Relaxed surfaces of PdAg2S (Cmcm)

Miller indices refer to the conventional cell with roughly a = 8.1 Å, b = 5.9 Å, c = 5.9 Å. A slab's termination, or an adsorbate's site, needn't be the most stable one. Unless it was free, the lattice is the bulk crystal's, which may come from another functional.

A (110) slab with CO added as an adsorbate (8 Ag, 1 C, 1 O, 4 Pd and 4 S atoms), relaxed in RPBE with the first 10 atoms held:
18
Lattice="5.0595 0 0 0 6.1384 0 0 0 23.7942" pbc="T T F"
Ag 0.412 1.535 6.299
S 2.915 1.535 6.395
Ag 1.139 4.604 7.755
Pd 3.527 0.034 8.092
Pd 3.527 3.035 8.092
Ag 0.996 1.535 9.014
S 4.302 4.604 9.644
Ag 3.459 1.535 10.625
Ag 1.842 4.604 10.669
S 1 1.535 11.65
Ag 4.395 4.604 12.262
Pd 1.929 3.088 13.111
Pd 1.929 6.119 13.111
Ag 4.317 1.535 13.749
S 2.68 4.604 14.752
Ag 0.136 4.604 14.938
C 4.239 1.535 15.959
O 3.806 1.535 17.021

A (110) slab with CO added as an adsorbate (8 Ag, 1 C, 1 O, 4 Pd and 4 S atoms), relaxed in RPBE with the first 10 atoms held:
18
Lattice="5.0595 0 0 0 6.1384 0 0 0 23.7942" pbc="T T F"
Ag 0.412 1.535 6.299
S 2.915 1.535 6.395
Ag 1.139 4.604 7.755
Pd 3.527 0.034 8.092
Pd 3.527 3.035 8.092
Ag 0.996 1.535 9.014
S 4.302 4.604 9.644
Ag 3.459 1.535 10.625
Ag 1.842 4.604 10.669
S 1 1.535 11.65
Ag 4.236 4.775 12.309
Pd 1.916 3.12 13.11
Pd 1.596 0.008 13.531
Ag 4.062 1.422 13.746
Ag 4.916 4.003 14.943
S 2.462 4.402 14.95
C 0.643 0.856 15.232
O 0.888 0.976 16.366

A (110) slab with CO2H added as an adsorbate (8 Ag, 1 C, 1 H, 2 O, 4 Pd and 4 S atoms), relaxed in RPBE with the first 10 atoms held:
20
Lattice="5.0595 0 0 0 6.1384 0 0 0 23.7942" pbc="T T F"
Ag 0.412 1.535 6.299
S 2.915 1.535 6.395
Ag 1.139 4.604 7.755
Pd 3.527 0.034 8.092
Pd 3.527 3.035 8.092
Ag 0.996 1.535 9.014
S 4.302 4.604 9.644
Ag 3.459 1.535 10.625
Ag 1.842 4.604 10.669
S 1 1.535 11.65
Ag 4.49 4.599 12.394
Pd 2.01 3.075 13.072
Pd 2.019 6.132 13.065
Ag 4.585 1.569 13.971
S 2.861 4.6 14.599
Ag 0.357 4.563 15.107
C 4.775 1.341 16.142
O 0 0.301 16.737
O 4.625 2.492 16.89
H 4.798 2.251 17.831

A (110) slab (8 Ag, 4 Pd and 4 S atoms), relaxed in RPBE with the first 10 atoms held:
16
Lattice="5.0595 0 0 0 6.1384 0 0 0 23.7942" pbc="T T F"
Ag 0.412 1.535 6.299
S 2.915 1.535 6.395
Ag 1.139 4.604 7.755
Pd 3.527 0.034 8.092
Pd 3.527 3.035 8.092
Ag 0.996 1.535 9.014
S 4.302 4.604 9.644
Ag 3.459 1.535 10.625
Ag 1.842 4.604 10.669
S 1 1.535 11.65
Ag 4.299 4.626 12.28
Pd 1.764 3.104 13.207
Pd 1.76 6.104 13.208
Ag 4.155 1.546 13.54
S 2.361 4.602 14.91
Ag 4.864 4.527 14.997
